Relaxed structures: Immm LiC(112) on P63mc CdS(11-20)

4 cells of LiC(112) on 2 of CdS(11-20), with [3-1-1] along [0001]; the film is strained by +4.8% and −1.4% in the plane and −0.6% along its normal. The learned potential PET-MAD placed the film on the substrate, for up to three pairs of terminations. DFT then relaxed up to 6 Å on each side of the interface, with the rest of the substrate held and the rest of the film rigid, and the same atoms of each slab alone.

The interface (80 C, 36 Cd, 80 Li and 36 S atoms), relaxed in r2SCAN+rVV10:
232
Lattice="6.7608 0 0 0 14.3734 0 0 0 50.4" pbc="T T F"
S 0.743 2.268 6.888
S 4.123 4.918 6.892
S 0.743 9.455 6.888
S 4.123 12.104 6.892
Cd 3.047 2.802 7.506
Cd 6.428 4.382 7.506
Cd 3.047 9.989 7.506
Cd 6.428 11.569 7.506
Cd 6.753 1.165 9.009
Cd 3.371 6.02 9.012
Cd 6.753 8.352 9.009
Cd 3.371 13.207 9.012
S 4.187 1.238 9.109
S 0.806 5.948 9.109
S 4.187 8.425 9.109
S 0.806 13.135 9.109
S 0.809 2.373 11.131
S 4.19 4.813 11.132
S 0.809 9.56 11.131
S 4.19 11.999 11.132
Cd 3.357 2.417 11.202
Cd 6.738 4.767 11.202
Cd 3.357 9.604 11.202
Cd 6.738 11.954 11.202
Cd 0.003 1.198 13.228
S 4.223 1.198 13.228
S 0.842 5.989 13.228
Cd 3.383 5.989 13.228
Cd 0.003 8.384 13.228
S 4.223 8.384 13.228
S 0.842 13.176 13.228
Cd 3.383 13.176 13.228
S 0.842 2.396 15.303
Cd 3.383 2.396 15.303
Cd 0.003 4.791 15.303
S 4.223 4.791 15.303
S 0.842 9.582 15.303
Cd 3.383 9.582 15.303
Cd 0.003 11.978 15.303
S 4.223 11.978 15.303
Cd 0.003 1.198 17.377
S 4.223 1.198 17.377
S 0.842 5.989 17.377
Cd 3.383 5.989 17.377
Cd 0.003 8.384 17.377
S 4.223 8.384 17.377
S 0.842 13.176 17.377
Cd 3.383 13.176 17.377
S 0.88 9.773 19.313
Cd 3.41 9.786 19.283
Cd 0.02 4.612 19.362
S 4.247 4.665 19.35
Cd 3.365 2.29 19.515
S 0.817 2.219 19.558
Cd 0.007 12.167 19.566
S 4.211 12.165 19.558
S 4.368 8.337 21.132
Cd 0.145 8.275 21.191
S 0.939 5.909 21.306
Cd 3.465 5.982 21.361
Cd 3.333 13.271 21.723
S 4.136 1.31 21.754
Cd 6.701 1.294 21.809
S 0.766 13.202 21.787
Cd 3.214 9.723 22.773
S 0.914 9.171 23.39
Cd 6.665 11.485 23.488
Cd 3.262 2.903 23.553
Cd 0.063 5.153 23.555
S 4.305 5.236 23.566
S 4.137 11.803 23.63
S 0.698 2.672 23.775
C 1.073 6.127 25.346
Li 5.838 2.201 25.758
Li 1.391 3.944 25.832
Li 6.336 7.926 25.78
C 0.216 11.155 25.805
C 5.539 0.18 25.947
C 3.389 2.434 25.853
Li 3.641 5.724 25.89
Li 3.33 0.395 25.967
Li 1.875 9.259 25.963
Li 4.712 11.504 26.013
C 1.633 6.935 26.115
Li 0.454 13.237 26.064
C 3.48 3.604 26.28
C 6.56 10.094 26.316
C 4.992 13.535 26.415
C 5.079 7.049 27.331
C 0.15 3.463 27.507
C 3.434 10.6 27.51
Li 0.295 5.702 27.648
C 1.895 14.212 27.556
Li 2.116 2.054 27.755
Li 5.306 9.211 27.813
Li 2.754 7.476 27.907
Li 3.698 12.775 27.904
Li 6.215 0.328 28.022
Li 4.631 3.961 28.016
Li 1.099 11.107 27.958
C 6.415 2.504 28.139
C 4.652 6.154 28.093
C 2.899 9.624 28.08
C 1.334 13.28 28.173
C 1.503 6.705 29.513
C 3.268 3.144 29.562
C 6.581 10.317 29.571
C 4.924 13.919 29.625
Li 3.402 5.331 29.739
Li 1.674 8.874 29.745
Li 5.116 1.723 29.774
Li 0.835 3.531 29.835
Li 5.866 7.107 29.832
Li 4.181 10.713 29.849
Li 0.02 12.492 29.775
Li 2.534 14.335 29.87
C 2.704 2.133 30.037
C 0.964 5.698 30.022
C 6.036 9.284 30.019
C 4.375 12.885 30.066
C 6.325 2.769 31.488
C 4.635 6.363 31.488
C 2.945 9.956 31.488
C 1.255 13.55 31.488
Li 1.417 1.357 31.694
Li 6.488 4.951 31.694
Li 4.798 8.544 31.694
Li 3.107 12.137 31.694
Li 3.914 3.184 31.79
Li 2.223 6.778 31.79
Li 0.533 10.371 31.79
Li 5.604 13.964 31.79
C 5.764 1.772 31.997
C 4.074 5.366 31.997
C 2.383 8.959 31.997
C 0.693 12.552 31.997
C 2.672 2.396 33.43
C 0.982 5.989 33.43
C 6.052 9.583 33.43
C 4.362 13.176 33.43
Li 4.525 0.984 33.636
Li 2.835 4.577 33.636
Li 1.144 8.17 33.636
Li 6.215 11.764 33.636
Li 0.26 2.811 33.732
Li 5.331 6.404 33.732
Li 3.641 9.997 33.732
Li 1.951 13.591 33.732
C 2.111 1.399 33.94
C 0.42 4.992 33.94
C 5.491 8.585 33.94
C 3.801 12.179 33.94
C 5.779 2.022 35.372
C 4.089 5.616 35.372
C 2.399 9.209 35.372
C 0.709 12.802 35.372
Li 0.872 0.61 35.578
Li 5.942 4.203 35.578
Li 4.252 7.797 35.578
Li 2.562 11.39 35.578
Li 3.368 2.437 35.674
Li 1.678 6.03 35.674
Li 6.748 9.624 35.674
Li 5.058 13.217 35.674
C 5.218 1.025 35.882
C 3.528 4.618 35.882
C 1.838 8.212 35.882
C 0.148 11.805 35.882
C 2.126 1.649 37.314
C 0.436 5.242 37.314
C 5.507 8.835 37.314
C 3.817 12.429 37.314
Li 3.979 0.236 37.52
Li 2.289 3.83 37.52
Li 0.599 7.423 37.52
Li 5.669 11.017 37.52
Li 6.476 2.063 37.616
Li 4.785 5.657 37.616
Li 3.095 9.25 37.616
Li 1.405 12.844 37.616
C 1.565 0.651 37.824
C 6.636 4.245 37.824
C 4.945 7.838 37.824
C 3.255 11.431 37.824
C 5.212 1.301 39.269
C 3.522 4.894 39.269
C 1.831 8.487 39.269
C 0.141 12.081 39.269
Li 2.793 1.688 39.549
Li 5.375 3.482 39.466
Li 1.102 5.282 39.549
Li 3.684 7.076 39.466
Li 6.173 8.875 39.549
Li 1.994 10.669 39.466
Li 4.483 12.468 39.549
Li 0.304 14.262 39.466
C 4.661 0.285 39.742
C 2.971 3.878 39.742
C 1.281 7.472 39.742
C 6.352 11.065 39.742
C 1.519 0.897 41.176
C 6.59 4.49 41.176
C 4.899 8.084 41.176
C 3.209 11.677 41.176
Li 1.705 3.103 41.399
Li 0.015 6.697 41.399
Li 5.085 10.29 41.399
Li 3.395 13.883 41.399
Li 5.884 1.375 41.521
Li 4.194 4.969 41.521
Li 2.504 8.562 41.521
Li 0.813 12.155 41.521
C 6.03 3.58 41.82
C 4.34 7.173 41.82
C 2.65 10.767 41.82
C 0.96 14.36 41.82
C 4.606 0.642 43.14
C 2.916 4.236 43.14
C 1.226 7.829 43.14
C 6.296 11.422 43.14
Li 4.586 2.759 43.251
Li 2.896 6.353 43.251
Li 1.206 9.946 43.251
Li 6.276 13.54 43.251
Li 2.372 1.058 43.398
Li 0.682 4.651 43.398
Li 5.752 8.245 43.398
Li 4.062 11.838 43.398
C 2.405 3.159 43.511
C 0.715 6.753 43.511
C 5.786 10.346 43.511
C 4.096 13.939 43.511

The strained slab of Immm LiC(112) alone (80 C and 80 Li atoms), relaxed in r2SCAN+rVV10:
160
Lattice="6.7608 0 0 0 14.3734 0 0 0 30.72" pbc="T T F"
C 5.44 0.273 6.516
C 3.75 3.866 6.516
C 2.06 7.459 6.516
C 0.37 11.053 6.516
Li 5.512 2.354 6.622
Li 3.822 5.948 6.622
Li 2.131 9.541 6.622
Li 0.441 13.134 6.622
Li 3.286 0.66 6.784
Li 1.596 4.253 6.784
Li 6.666 7.847 6.784
Li 4.976 11.44 6.783
C 3.279 2.766 6.877
C 1.589 6.359 6.877
C 6.66 9.952 6.877
C 4.97 13.546 6.877
C 0.163 3.422 8.203
C 5.234 7.015 8.203
C 3.544 10.608 8.202
C 1.853 14.202 8.203
Li 2.002 2.028 8.491
Li 0.312 5.622 8.491
Li 5.383 9.215 8.491
Li 3.692 12.808 8.49
Li 6.174 0.309 8.625
Li 4.484 3.902 8.625
Li 2.794 7.496 8.625
Li 1.103 11.089 8.625
C 6.359 2.506 8.838
C 4.669 6.099 8.838
C 2.978 9.693 8.838
C 1.288 13.286 8.838
C 3.214 3.129 10.26
C 1.524 6.722 10.26
C 6.595 10.315 10.26
C 4.904 13.909 10.26
Li 5.089 1.713 10.455
Li 3.399 5.307 10.455
Li 1.709 8.9 10.454
Li 0.019 12.493 10.454
Li 0.819 3.53 10.552
Li 5.889 7.123 10.552
Li 4.199 10.717 10.552
Li 2.509 14.31 10.552
C 2.675 2.109 10.744
C 0.984 5.703 10.744
C 6.055 9.296 10.744
C 4.365 12.889 10.744
C 6.314 2.76 12.189
C 4.624 6.354 12.189
C 2.934 9.947 12.189
C 1.244 13.541 12.189
Li 1.406 1.348 12.395
Li 6.477 4.942 12.395
Li 4.787 8.535 12.395
Li 3.096 12.128 12.395
Li 3.902 3.175 12.491
Li 2.212 6.769 12.491
Li 0.522 10.362 12.491
Li 5.593 13.955 12.491
C 5.753 1.763 12.699
C 4.063 5.357 12.699
C 2.372 8.95 12.699
C 0.682 12.543 12.699
C 2.661 2.387 14.131
C 0.971 5.98 14.131
C 6.041 9.574 14.131
C 4.351 13.167 14.131
Li 4.514 0.975 14.337
Li 2.824 4.568 14.337
Li 1.133 8.161 14.337
Li 6.204 11.755 14.337
Li 0.249 2.802 14.433
Li 5.32 6.395 14.433
Li 3.63 9.988 14.433
Li 1.94 13.582 14.433
C 2.1 1.39 14.641
C 0.409 4.983 14.641
C 5.48 8.576 14.641
C 3.79 12.17 14.641
C 5.769 2.013 16.073
C 4.078 5.607 16.073
C 2.388 9.2 16.073
C 0.698 12.793 16.073
Li 0.861 0.601 16.279
Li 5.931 4.194 16.279
Li 4.241 7.788 16.279
Li 2.551 11.381 16.279
Li 3.357 2.428 16.375
Li 1.667 6.021 16.375
Li 6.737 9.615 16.375
Li 5.047 13.208 16.375
C 5.207 1.016 16.583
C 3.517 4.609 16.583
C 1.827 8.203 16.583
C 0.137 11.796 16.583
C 2.115 1.64 18.015
C 0.425 5.233 18.015
C 5.496 8.826 18.015
C 3.806 12.42 18.015
Li 3.968 0.227 18.221
Li 2.278 3.821 18.221
Li 0.588 7.414 18.221
Li 5.658 11.008 18.221
Li 6.465 2.054 18.317
Li 4.774 5.648 18.317
Li 3.084 9.241 18.317
Li 1.394 12.835 18.317
C 1.554 0.642 18.525
C 6.625 4.236 18.525
C 4.934 7.829 18.525
C 3.244 11.422 18.525
C 5.201 1.292 19.97
C 3.511 4.885 19.97
C 1.82 8.478 19.97
C 0.13 12.072 19.97
Li 5.364 3.473 20.168
Li 3.673 7.067 20.168
Li 1.983 10.66 20.168
Li 0.293 14.253 20.168
Li 2.782 1.679 20.25
Li 1.091 5.273 20.25
Li 6.162 8.866 20.25
Li 4.472 12.459 20.25
C 4.65 0.276 20.444
C 2.96 3.869 20.444
C 1.27 7.463 20.444
C 6.341 11.056 20.444
C 1.508 0.888 21.877
C 6.579 4.481 21.877
C 4.888 8.075 21.877
C 3.198 11.668 21.877
Li 1.694 3.094 22.101
Li 0.004 6.688 22.101
Li 5.074 10.281 22.101
Li 3.384 13.874 22.101
Li 5.873 1.366 22.223
Li 4.183 4.96 22.223
Li 2.493 8.553 22.223
Li 0.802 12.146 22.223
C 6.019 3.571 22.521
C 4.329 7.164 22.521
C 2.639 10.758 22.521
C 0.949 14.351 22.521
C 4.595 0.633 23.842
C 2.905 4.227 23.842
C 1.215 7.82 23.842
C 6.285 11.414 23.842
Li 4.575 2.75 23.952
Li 2.885 6.344 23.952
Li 1.195 9.937 23.952
Li 6.265 13.53 23.952
Li 2.361 1.049 24.099
Li 0.671 4.642 24.099
Li 5.741 8.236 24.099
Li 4.051 11.829 24.099
C 2.394 3.15 24.212
C 0.704 6.744 24.212
C 5.775 10.337 24.212
C 4.085 13.93 24.212
